Relaxed structures from a DFT study of a free-standing 1.04 nm diameter [110] nanowire of W (Im-3m); 24 atoms per repeat

They can include metastable forms, forms that only their symmetry keeps from distorting, and reference structures, such as a clean host or a free molecule. Many lattices were held, and may come from another functional.

A wire (24 W atoms), relaxed in PBEsol:
24
Lattice="4.487 0 0 0 20.8 0 0 -10.4 18.0133" pbc="T F F"
W 0 3.724 5.698
W 2.244 5.2 5.705
W 0 6.676 5.698
W 2.244 2.319 5.882
W 2.244 8.081 5.882
W 0 2.073 7.802
W 0 5.2 7.841
W 0 8.327 7.802
W 2.244 3.638 7.932
W 2.244 6.761 7.932
W 2.244 0.614 8.225
W 2.244 9.787 8.225
W 0 0.614 9.788
W 0 9.786 9.788
W 0 3.638 10.081
W 0 6.762 10.081
W 2.244 2.073 10.211
W 2.244 5.2 10.173
W 2.244 8.327 10.211
W 0 2.319 12.131
W 0 8.081 12.131
W 2.244 3.724 12.315
W 0 5.2 12.309
W 2.244 6.676 12.315

A wire (24 W atoms), relaxed in r2SCAN:
24
Lattice="4.487 0 0 0 20.8 0 0 -10.4 18.0133" pbc="T F F"
W 0 3.71 5.689
W 2.244 5.2 5.685
W 0 6.69 5.689
W 2.244 2.288 5.86
W 2.244 8.112 5.86
W 0 2.049 7.83
W 0 5.2 7.837
W 0 8.351 7.83
W 2.244 3.628 7.903
W 2.244 6.772 7.903
W 2.244 0.571 8.207
W 2.244 9.829 8.207
W 0 0.571 9.806
W 0 9.829 9.806
W 0 3.628 10.111
W 0 6.772 10.111
W 2.244 2.049 10.183
W 2.244 5.2 10.176
W 2.244 8.351 10.183
W 0 2.288 12.153
W 0 8.112 12.153
W 2.244 3.71 12.325
W 0 5.2 12.328
W 2.244 6.69 12.325

A wire (24 W atoms, net moment 0.6 μB), relaxed in r2SCAN:
24
Lattice="4.487 0 0 0 20.8 0 0 -10.4 18.0133" pbc="T F F"
W 0 3.71 5.69
W 2.244 5.2 5.686
W 0 6.69 5.69
W 2.244 2.287 5.86
W 2.244 8.113 5.86
W 0 2.049 7.831
W 0 5.2 7.837
W 0 8.351 7.831
W 2.244 3.629 7.901
W 2.244 6.771 7.901
W 2.244 0.57 8.208
W 2.244 9.83 8.208
W 0 0.57 9.805
W 0 9.83 9.806
W 0 3.629 10.112
W 0 6.771 10.112
W 2.244 2.049 10.182
W 2.244 5.2 10.176
W 2.244 8.351 10.182
W 0 2.287 12.153
W 0 8.113 12.153
W 2.244 3.71 12.323
W 0 5.2 12.327
W 2.244 6.69 12.323
